Relaxed surfaces of InAsO3 (R-3)

Miller indices refer to the conventional cell with roughly a = 5.3 Å, c = 18.0 Å. A slab's termination, or an adsorbate's site, needn't be the most stable one. Unless it was free, the lattice is the bulk crystal's, which may come from another functional.

A (0001) slab (6 As, 6 In and 18 O atoms), relaxed in r2SCAN+rVV10:
30
Lattice="5.2133 0 0 -2.6066 4.5148 0 0 0 30.6632" pbc="T T F"
As 0 0 7.031
O -0.805 1.399 7.833
O 1.797 3.118 7.833
O -0.993 4.512 7.833
In 2.607 1.505 9.017
In 0 3.01 9.027
O 3.598 0.004 10.21
O 0.811 1.397 10.21
O 3.411 3.114 10.21
As 0 0 11.013
As 0 3.01 13.34
O -0.813 1.614 14.144
O 1.615 3.004 14.144
O -0.802 4.412 14.144
In 0 0 15.323
In 2.607 1.505 15.341
O 0.802 1.608 16.519
O -1.615 3.016 16.519
O 0.813 4.405 16.519
As 0 3.01 17.323
As 2.607 1.505 19.65
O 1.795 0.108 20.453
O 4.222 1.501 20.453
O 1.803 2.906 20.453
In 0 0 21.646
In 0 3.01 21.636
O 3.411 0.106 22.83
O 0.993 1.508 22.83
O 3.416 2.901 22.83
As 2.607 1.505 23.632

A (0001) slab (8 As, 8 In and 24 O atoms), relaxed in r2SCAN+rVV10 with the first 12 atoms held:
40
Lattice="5.2133 0 0 -2.6066 4.5148 0 0 0 36.8533" pbc="T T F"
In 0 0 15.324
In 2.607 1.505 15.339
O 0.8 1.613 16.506
O -1.61 3.016 16.506
O 0.81 4.401 16.506
As 0 3.01 17.303
As 2.607 1.505 19.55
O 1.796 0.114 20.347
O 4.216 1.499 20.347
O 1.807 2.902 20.347
In 0 0 21.529
In 0 3.01 21.515
As 0 0 7.031
O -0.805 1.399 7.833
O 1.797 3.118 7.833
O -0.993 4.512 7.833
In 2.607 1.505 9.017
In 0 3.01 9.027
O 3.598 0.004 10.21
O 0.811 1.397 10.21
O 3.411 3.114 10.21
As 0 0 11.013
As 0 3.01 13.34
O -0.813 1.614 14.144
O 1.615 3.004 14.144
O -0.802 4.412 14.144
O 3.409 0.103 22.71
O 0.992 1.511 22.71
O 3.42 2.9 22.71
As 2.607 1.505 23.513
As 0 0 25.84
O -0.804 1.401 26.643
O 1.795 3.118 26.643
O -0.991 4.511 26.643
In 2.607 1.505 27.826
In 0 3.01 27.837
O 3.599 0.003 29.02
O 0.809 1.396 29.02
O 3.411 3.116 29.02
As 0 0 29.822
